Relaxed structures from a DFT study of the Cu vacancy at the 1/2⟨110⟩ 60° dislocation in Cu (Fm-3m)

They can include metastable forms and reference structures, such as a clean host or a free molecule. Learned potentials proposed many of the starting structures, and made any amorphous part.

The defect in the dipole's cell (Cu629), relaxed in PBEsol with the first 420 atoms held:
629
Lattice="38.3183 0 -0.6299 1.134 24.7042 0.6525 0 0 7.559" pbc="T T T"
Cu 18.339 0.992 -0.262
Cu 37.302 9.267 -0.253
Cu 19.851 2.97 -0.183
Cu 34.447 11.239 -0.177
Cu 31.819 0.883 -0.057
Cu 24.316 2.868 -0.147
Cu 28.772 2.868 -0.083
Cu 25.798 4.902 -0.086
Cu 21.376 4.965 -0.121
Cu 16.905 5.121 -0.135
Cu 22.924 6.986 -0.073
Cu 27.272 6.958 -0.053
Cu 31.613 7.018 -0.056
Cu 18.603 7.118 -0.092
Cu 35.933 7.139 -0.117
Cu 33.022 9.123 -0.106
Cu 36.321 1.027 0.007
Cu 33.232 2.956 -0.027
Cu 37.722 3.107 0.033
Cu 30.205 4.933 -0.049
Cu 34.618 5.036 -0.019
Cu 1.882 7.311 0.271
Cu 36.044 23.65 0.636
Cu 2.519 1.179 0.718
Cu 0.779 5.183 0.729
Cu 37.773 19.651 0.664
Cu 39.147 21.733 0.676
Cu 3.948 3.23 0.837
Cu 36.519 17.538 0.844
Cu 7.054 1.239 0.867
Cu 38.01 13.446 0.908
Cu 16.083 1.089 0.986
Cu 11.574 1.232 0.953
Cu 8.514 3.272 1.002
Cu 5.376 5.264 1.049
Cu 36.582 11.314 0.997
Cu 22.087 2.905 1.091
Cu 26.544 2.857 1.143
Cu 17.604 3.058 1.067
Cu 13.071 3.241 1.051
Cu 19.151 5.034 1.129
Cu 14.624 5.216 1.125
Cu 9.965 5.306 1.124
Cu 38.073 7.225 1.056
Cu 35.164 9.186 1.094
Cu 34.068 0.947 1.237
Cu 31.001 2.902 1.207
Cu 23.59 4.921 1.154
Cu 28.002 4.907 1.194
Cu 32.408 4.977 1.225
Cu 20.756 7.04 1.176
Cu 25.098 6.959 1.198
Cu 29.444 6.98 1.209
Cu 33.777 7.071 1.185
Cu 16.478 7.215 1.163
Cu 8.213 7.37 1.197
Cu 12.332 7.409 1.169
Cu 18.027 9.23 1.212
Cu 13.807 9.441 1.219
Cu 9.595 9.493 1.25
Cu 35.471 3.026 1.258
Cu 36.843 5.107 1.274
Cu 5.38 9.435 1.33
Cu 6.79 11.538 1.327
Cu 15.279 11.455 1.26
Cu 11.032 11.574 1.276
Cu 8.23 13.638 1.325
Cu 12.496 13.624 1.302
Cu 9.696 15.72 1.333
Cu 13.987 15.659 1.337
Cu 6.839 17.767 1.347
Cu 3.883 19.775 1.335
Cu 2.234 23.81 1.326
Cu 4.005 7.338 1.35
Cu 2.533 11.462 1.442
Cu 3.964 13.57 1.393
Cu 1.111 15.571 1.445
Cu 5.401 15.675 1.358
Cu 2.503 17.683 1.365
Cu 15.524 17.684 1.382
Cu 11.186 17.778 1.36
Cu 8.288 19.837 1.367
Cu 12.703 19.811 1.406
Cu 5.296 21.849 1.355
Cu 9.753 21.882 1.421
Cu 6.732 23.905 1.412
Cu 1.119 9.351 1.524
Cu 14.21 21.822 1.469
Cu 15.713 23.815 1.548
Cu 11.227 23.913 1.505
Cu 0.26 1.11 1.93
Cu 36.899 21.653 1.904
Cu 38.3 23.733 1.927
Cu 1.669 3.186 1.986
Cu 38.663 17.619 2.031
Cu 4.785 1.219 2.052
Cu 9.318 1.248 2.18
Cu 13.827 1.177 2.232
Cu 6.231 3.251 2.2
Cu 3.078 5.236 2.17
Cu 38.716 11.397 2.162
Cu 37.29 15.494 2.156
Cu 18.339 0.992 2.257
Cu 19.851 2.97 2.336
Cu 15.343 3.156 2.32
Cu 10.794 3.279 2.294
Cu 37.302 9.267 2.267
Cu 34.447 11.239 2.343
Cu 35.876 13.363 2.262
Cu 24.316 2.868 2.373
Cu 28.772 2.868 2.437
Cu 25.798 4.902 2.434
Cu 21.376 4.965 2.399
Cu 16.905 5.121 2.384
Cu 7.662 5.286 2.365
Cu 12.299 5.29 2.387
Cu 22.924 6.986 2.447
Cu 18.603 7.118 2.427
Cu 35.933 7.139 2.403
Cu 14.389 7.326 2.424
Cu 10.282 7.41 2.438
Cu 33.022 9.123 2.414
Cu 31.819 0.883 2.463
Cu 36.321 1.027 2.526
Cu 33.232 2.956 2.492
Cu 30.205 4.933 2.47
Cu 34.618 5.036 2.501
Cu 27.272 6.958 2.466
Cu 31.613 7.018 2.463
Cu 6.117 7.343 2.503
Cu 15.915 9.339 2.473
Cu 7.49 9.461 2.54
Cu 11.7 9.499 2.49
Cu 17.398 11.351 2.517
Cu 13.156 11.537 2.525
Cu 37.722 3.107 2.552
Cu 4.665 11.505 2.634
Cu 8.911 11.566 2.556
Cu 6.098 13.609 2.611
Cu 10.362 13.648 2.569
Cu 14.627 13.561 2.56
Cu 7.548 15.706 2.6
Cu 11.843 15.705 2.593
Cu 4.669 17.732 2.61
Cu 13.359 17.744 2.632
Cu 9.011 17.784 2.611
Cu 1.675 19.72 2.579
Cu 6.086 19.815 2.609
Cu 10.493 19.836 2.647
Cu 3.066 21.799 2.589
Cu 7.524 21.876 2.647
Cu 4.482 23.87 2.623
Cu 3.256 9.406 2.669
Cu 1.828 13.517 2.715
Cu 3.254 15.63 2.651
Cu 14.919 19.76 2.68
Cu 16.449 21.751 2.742
Cu 11.98 21.866 2.709
Cu 8.982 23.918 2.724
Cu 1.882 7.311 2.79
Cu 17.964 23.725 2.821
Cu 13.468 23.881 2.791
Cu 2.519 1.179 3.238
Cu 0.779 5.183 3.249
Cu 37.773 19.651 3.183
Cu 39.147 21.733 3.195
Cu 36.044 23.65 3.156
Cu 7.054 1.239 3.387
Cu 3.948 3.23 3.357
Cu 38.01 13.446 3.427
Cu 36.519 17.538 3.364
Cu 16.083 1.089 3.505
Cu 11.574 1.232 3.472
Cu 8.514 3.272 3.521
Cu 36.582 11.314 3.517
Cu 22.087 2.905 3.61
Cu 17.604 3.058 3.587
Cu 13.071 3.241 3.571
Cu 19.151 5.034 3.649
Cu 14.624 5.216 3.644
Cu 5.376 5.264 3.569
Cu 9.965 5.306 3.644
Cu 38.073 7.225 3.576
Cu 35.164 9.186 3.614
Cu 26.544 2.857 3.662
Cu 31.001 2.902 3.727
Cu 23.59 4.921 3.674
Cu 28.002 4.907 3.713
Cu 32.408 4.977 3.744
Cu 20.756 7.04 3.696
Cu 25.098 6.959 3.718
Cu 29.444 6.98 3.729
Cu 33.777 7.071 3.705
Cu 16.478 7.215 3.683
Cu 8.213 7.37 3.717
Cu 12.332 7.409 3.689
Cu 18.027 9.23 3.732
Cu 13.807 9.441 3.739
Cu 34.068 0.947 3.757
Cu 35.471 3.026 3.777
Cu 36.843 5.107 3.793
Cu 5.38 9.435 3.849
Cu 9.595 9.493 3.769
Cu 6.79 11.538 3.847
Cu 15.279 11.455 3.779
Cu 11.032 11.574 3.796
Cu 8.23 13.638 3.844
Cu 12.496 13.624 3.822
Cu 2.234 23.81 3.846
Cu 4.005 7.338 3.87
Cu 3.964 13.57 3.913
Cu 5.401 15.675 3.878
Cu 9.696 15.72 3.853
Cu 13.987 15.659 3.857
Cu 2.503 17.683 3.885
Cu 15.524 17.684 3.902
Cu 6.839 17.767 3.866
Cu 11.186 17.778 3.88
Cu 3.883 19.775 3.854
Cu 8.288 19.837 3.887
Cu 12.703 19.811 3.925
Cu 5.296 21.849 3.875
Cu 9.753 21.882 3.941
Cu 6.732 23.905 3.932
Cu 1.119 9.351 4.043
Cu 2.533 11.462 3.961
Cu 1.111 15.571 3.965
Cu 14.21 21.822 3.989
Cu 11.227 23.913 4.024
Cu 15.713 23.815 4.068
Cu 0.26 1.11 4.449
Cu 36.899 21.653 4.424
Cu 38.3 23.733 4.447
Cu 1.669 3.186 4.505
Cu 38.663 17.619 4.55
Cu 4.785 1.219 4.571
Cu 9.318 1.248 4.7
Cu 6.231 3.251 4.719
Cu 3.078 5.236 4.69
Cu 38.716 11.397 4.681
Cu 37.29 15.494 4.676
Cu 18.339 0.992 4.777
Cu 13.827 1.177 4.751
Cu 15.343 3.156 4.84
Cu 10.794 3.279 4.814
Cu 37.302 9.267 4.786
Cu 35.876 13.363 4.781
Cu 24.316 2.868 4.892
Cu 19.851 2.97 4.856
Cu 21.376 4.965 4.919
Cu 16.905 5.121 4.904
Cu 7.662 5.286 4.885
Cu 12.299 5.29 4.907
Cu 18.603 7.118 4.947
Cu 35.933 7.139 4.922
Cu 14.389 7.326 4.943
Cu 33.022 9.123 4.934
Cu 34.447 11.239 4.862
Cu 31.819 0.883 4.982
Cu 36.321 1.027 5.046
Cu 28.772 2.868 4.956
Cu 33.232 2.956 5.012
Cu 25.798 4.902 4.953
Cu 30.205 4.933 4.99
Cu 34.618 5.036 5.02
Cu 22.924 6.986 4.966
Cu 27.272 6.958 4.986
Cu 31.613 7.018 4.983
Cu 6.117 7.343 5.022
Cu 10.282 7.41 4.958
Cu 15.915 9.339 4.992
Cu 11.7 9.499 5.01
Cu 17.398 11.351 5.037
Cu 13.156 11.537 5.045
Cu 37.722 3.107 5.072
Cu 7.49 9.461 5.06
Cu 8.911 11.566 5.076
Cu 6.098 13.609 5.131
Cu 10.362 13.648 5.089
Cu 14.627 13.561 5.08
Cu 7.548 15.706 5.12
Cu 11.843 15.705 5.113
Cu 4.669 17.732 5.129
Cu 9.011 17.784 5.13
Cu 1.675 19.72 5.099
Cu 6.086 19.815 5.129
Cu 3.066 21.799 5.109
Cu 4.482 23.87 5.142
Cu 3.256 9.406 5.188
Cu 4.665 11.505 5.153
Cu 1.828 13.517 5.234
Cu 3.254 15.63 5.17
Cu 13.359 17.744 5.151
Cu 10.493 19.836 5.167
Cu 14.919 19.76 5.199
Cu 7.524 21.876 5.167
Cu 11.98 21.866 5.229
Cu 8.982 23.918 5.244
Cu 1.882 7.311 5.31
Cu 16.449 21.751 5.262
Cu 17.964 23.725 5.341
Cu 13.468 23.881 5.311
Cu 37.773 19.651 5.703
Cu 39.147 21.733 5.715
Cu 36.044 23.65 5.675
Cu 2.519 1.179 5.758
Cu 0.779 5.183 5.768
Cu 7.054 1.239 5.907
Cu 3.948 3.23 5.877
Cu 38.01 13.446 5.947
Cu 36.519 17.538 5.883
Cu 16.083 1.089 6.025
Cu 11.574 1.232 5.992
Cu 8.514 3.272 6.041
Cu 36.582 11.314 6.036
Cu 22.087 2.905 6.13
Cu 17.604 3.058 6.107
Cu 13.071 3.241 6.09
Cu 5.376 5.264 6.088
Cu 38.073 7.225 6.096
Cu 35.164 9.186 6.133
Cu 26.544 2.857 6.182
Cu 31.001 2.902 6.247
Cu 23.59 4.921 6.194
Cu 28.002 4.907 6.233
Cu 19.151 5.034 6.168
Cu 14.624 5.216 6.164
Cu 9.965 5.306 6.164
Cu 20.756 7.04 6.215
Cu 25.098 6.959 6.237
Cu 29.444 6.98 6.249
Cu 33.777 7.071 6.224
Cu 16.478 7.215 6.202
Cu 8.213 7.37 6.236
Cu 12.332 7.409 6.209
Cu 34.068 0.947 6.277
Cu 35.471 3.026 6.297
Cu 32.408 4.977 6.264
Cu 36.843 5.107 6.313
Cu 18.027 9.23 6.251
Cu 13.807 9.441 6.258
Cu 9.595 9.493 6.289
Cu 15.279 11.455 6.299
Cu 11.032 11.574 6.316
Cu 12.496 13.624 6.342
Cu 4.005 7.338 6.389
Cu 5.38 9.435 6.369
Cu 6.79 11.538 6.367
Cu 3.964 13.57 6.433
Cu 8.23 13.638 6.364
Cu 5.401 15.675 6.397
Cu 9.696 15.72 6.373
Cu 13.987 15.659 6.377
Cu 2.503 17.683 6.404
Cu 15.524 17.684 6.422
Cu 6.839 17.767 6.386
Cu 11.186 17.778 6.4
Cu 3.883 19.775 6.374
Cu 8.288 19.837 6.406
Cu 12.703 19.811 6.445
Cu 5.296 21.849 6.395
Cu 2.234 23.81 6.365
Cu 2.533 11.462 6.481
Cu 1.111 15.571 6.484
Cu 14.21 21.822 6.509
Cu 9.753 21.882 6.461
Cu 6.732 23.905 6.452
Cu 11.227 23.913 6.544
Cu 1.119 9.351 6.563
Cu 15.713 23.815 6.588
Cu 36.899 21.653 6.944
Cu 0.26 1.11 6.969
Cu 1.669 3.186 7.025
Cu 38.3 23.733 6.966
Cu 4.785 1.219 7.091
Cu 38.663 17.619 7.07
Cu 9.318 1.248 7.22
Cu 6.231 3.251 7.239
Cu 3.078 5.236 7.209
Cu 38.716 11.397 7.201
Cu 37.29 15.494 7.196
Cu 13.827 1.177 7.271
Cu 10.794 3.279 7.334
Cu 35.876 13.363 7.301
Cu 15.343 3.156 7.359
Cu 7.662 5.286 7.405
Cu 12.299 5.29 7.426
Cu 6.117 7.343 7.542
Cu 14.389 7.326 7.463
Cu 10.282 7.41 7.478
Cu 15.915 9.339 7.512
Cu 11.7 9.499 7.53
Cu 7.49 9.461 7.58
Cu 17.398 11.351 7.556
Cu 13.156 11.537 7.565
Cu 8.911 11.566 7.595
Cu 10.362 13.648 7.61
Cu 14.627 13.561 7.599
Cu 7.548 15.706 7.64
Cu 11.843 15.705 7.633
Cu 4.669 17.732 7.649
Cu 1.675 19.72 7.619
Cu 6.086 19.815 7.648
Cu 3.066 21.799 7.628
Cu 3.256 9.406 7.708
Cu 4.665 11.505 7.673
Cu 6.098 13.609 7.651
Cu 3.254 15.63 7.69
Cu 13.359 17.744 7.671
Cu 9.011 17.784 7.651
Cu 10.493 19.836 7.686
Cu 14.919 19.76 7.72
Cu 7.524 21.876 7.688
Cu 11.98 21.866 7.75
Cu 4.482 23.87 7.662
Cu 1.828 13.517 7.754
Cu 16.449 21.751 7.781
Cu 8.982 23.918 7.763
Cu 13.468 23.881 7.83
Cu 17.964 23.725 7.86
Cu 22.834 0.845 -0.229
Cu 27.314 0.816 -0.159
Cu 30.177 11.139 -0.064
Cu 31.609 13.245 -0.092
Cu 24.433 9.03 -0.037
Cu 28.73 9.04 -0.047
Cu 20.151 9.141 -0.045
Cu 25.912 11.092 -0.015
Cu 21.644 11.168 -0.004
Cu 23.118 13.195 0.029
Cu 27.361 13.184 -0.004
Cu 28.772 15.287 0.007
Cu 30.126 17.401 0.04
Cu 24.592 15.235 0.059
Cu 20.385 15.397 0.085
Cu 21.969 17.42 0.132
Cu 23.926 19.453 0.178
Cu 28.611 19.451 0.204
Cu 25.484 21.422 0.276
Cu 22.472 23.55 0.33
Cu 33.23 19.515 0.436
Cu 30.054 21.485 0.374
Cu 26.971 23.473 0.383
Cu 31.509 23.524 0.522
Cu 34.632 21.572 0.59
Cu 20.59 0.907 1.012
Cu 35.154 15.41 1.004
Cu 25.073 0.818 1.058
Cu 32.311 11.183 1.15
Cu 33.741 13.295 1.095
Cu 29.564 0.838 1.155
Cu 26.582 9.021 1.222
Cu 22.288 9.071 1.219
Cu 30.877 9.075 1.192
Cu 28.044 11.11 1.226
Cu 29.484 13.209 1.219
Cu 30.889 15.312 1.21
Cu 32.251 17.407 1.169
Cu 23.777 11.112 1.253
Cu 19.519 11.255 1.256
Cu 25.244 13.168 1.275
Cu 21 13.279 1.297
Cu 16.757 13.474 1.301
Cu 22.494 15.304 1.334
Cu 26.662 15.29 1.278
Cu 18.263 15.493 1.345
Cu 24.083 17.325 1.341
Cu 27.985 17.382 1.314
Cu 19.843 17.51 1.391
Cu 26.283 19.377 1.435
Cu 21.639 19.517 1.437
Cu 17.139 19.683 1.43
Cu 30.919 19.484 1.532
Cu 23.212 21.49 1.517
Cu 18.692 21.661 1.493
Cu 27.76 21.448 1.562
Cu 24.725 23.489 1.613
Cu 20.217 23.633 1.575
Cu 32.35 21.516 1.748
Cu 29.235 23.494 1.701
Cu 35.524 19.576 1.856
Cu 33.78 23.575 1.851
Cu 34.382 17.45 2.242
Cu 22.835 0.843 2.292
Cu 27.316 0.819 2.361
Cu 31.608 13.247 2.429
Cu 33.014 15.349 2.385
Cu 24.433 9.029 2.482
Cu 28.73 9.04 2.472
Cu 20.151 9.14 2.475
Cu 25.911 11.091 2.502
Cu 30.177 11.14 2.456
Cu 21.644 11.167 2.516
Cu 23.118 13.196 2.55
Cu 27.36 13.182 2.507
Cu 28.767 15.295 2.513
Cu 30.128 17.403 2.544
Cu 18.879 13.373 2.56
Cu 24.584 15.233 2.579
Cu 20.381 15.392 2.602
Cu 16.132 15.587 2.603
Cu 26.024 17.306 2.649
Cu 21.957 17.408 2.636
Cu 17.698 17.601 2.651
Cu 23.976 19.425 2.687
Cu 28.608 19.447 2.717
Cu 19.378 19.597 2.696
Cu 25.493 21.437 2.796
Cu 20.947 21.569 2.763
Cu 30.055 21.485 2.892
Cu 22.472 23.548 2.852
Cu 26.977 23.48 2.903
Cu 33.226 19.515 2.957
Cu 31.511 23.524 3.042
Cu 34.631 21.571 3.11
Cu 20.589 0.909 3.531
Cu 35.154 15.41 3.523
Cu 25.073 0.815 3.578
Cu 33.741 13.295 3.614
Cu 29.567 0.839 3.675
Cu 26.582 9.021 3.741
Cu 22.287 9.069 3.739
Cu 30.877 9.074 3.711
Cu 28.044 11.107 3.744
Cu 32.311 11.182 3.669
Cu 29.477 13.216 3.737
Cu 30.879 15.318 3.73
Cu 32.246 17.408 3.689
Cu 23.775 11.106 3.772
Cu 19.518 11.253 3.776
Cu 25.239 13.154 3.796
Cu 20.996 13.273 3.817
Cu 16.757 13.474 3.82
Cu 26.682 15.228 3.816
Cu 22.48 15.29 3.857
Cu 18.265 15.493 3.865
Cu 23.985 17.315 3.907
Cu 28.072 17.365 3.873
Cu 19.85 17.508 3.913
Cu 17.139 19.684 3.949
Cu 26.308 19.411 3.975
Cu 21.658 19.505 3.953
Cu 23.221 21.477 4.032
Cu 18.692 21.661 4.012
Cu 30.903 19.478 4.052
Cu 27.773 21.457 4.083
Cu 24.726 23.484 4.136
Cu 20.216 23.634 4.094
Cu 29.241 23.498 4.221
Cu 32.343 21.512 4.268
Cu 35.524 19.575 4.376
Cu 33.778 23.573 4.371
Cu 22.834 0.844 4.811
Cu 34.381 17.449 4.76
Cu 27.314 0.817 4.88
Cu 31.606 13.247 4.946
Cu 33.013 15.348 4.901
Cu 24.432 9.028 5.003
Cu 28.73 9.04 4.992
Cu 20.151 9.14 4.994
Cu 25.911 11.086 5.024
Cu 30.176 11.141 4.974
Cu 21.644 11.167 5.035
Cu 27.362 13.168 5.032
Cu 23.117 13.194 5.069
Cu 18.879 13.373 5.08
Cu 24.583 15.231 5.107
Cu 28.772 15.286 5.053
Cu 20.381 15.393 5.127
Cu 16.132 15.587 5.122
Cu 26.027 17.29 5.142
Cu 30.137 17.4 5.09
Cu 21.958 17.411 5.189
Cu 17.698 17.601 5.169
Cu 23.967 19.424 5.221
Cu 19.38 19.598 5.213
Cu 28.598 19.437 5.254
Cu 25.496 21.417 5.323
Cu 20.948 21.57 5.276
Cu 30.047 21.48 5.415
Cu 26.975 23.473 5.425
Cu 22.471 23.551 5.367
Cu 33.226 19.515 5.474
Cu 34.631 21.571 5.629
Cu 31.508 23.522 5.562
Cu 35.153 15.41 6.042
Cu 25.073 0.816 6.098
Cu 20.589 0.908 6.051
Cu 33.74 13.295 6.133
Cu 29.563 0.836 6.194
Cu 30.877 9.075 6.23
Cu 32.311 11.183 6.188
Cu 32.255 17.406 6.213
Cu 26.582 9.02 6.262
Cu 22.287 9.07 6.259
Cu 23.776 11.109 6.292
Cu 28.044 11.107 6.266
Cu 19.52 11.255 6.296
Cu 25.243 13.159 6.316
Cu 29.482 13.208 6.259
Cu 21.001 13.28 6.337
Cu 16.758 13.474 6.34
Cu 26.672 15.249 6.347
Cu 30.889 15.311 6.252
Cu 22.494 15.306 6.38
Cu 18.264 15.494 6.386
Cu 27.999 17.368 6.432
Cu 19.843 17.51 6.435
Cu 24.089 17.332 6.471
Cu 26.259 19.316 6.53
Cu 21.64 19.519 6.473
Cu 17.139 19.683 6.469
Cu 23.212 21.493 6.546
Cu 18.692 21.662 6.531
Cu 30.916 19.479 6.572
Cu 27.745 21.432 6.604
Cu 20.216 23.634 6.613
Cu 24.727 23.486 6.652
Cu 29.23 23.488 6.74
Cu 32.347 21.514 6.787
Cu 35.525 19.576 6.895
Cu 33.779 23.574 6.89
Cu 34.386 17.449 7.281
Cu 33.017 15.347 7.423
Cu 18.881 13.375 7.6
Cu 16.131 15.586 7.642
Cu 17.695 17.601 7.689
Cu 19.376 19.6 7.734
Cu 20.947 21.573 7.799
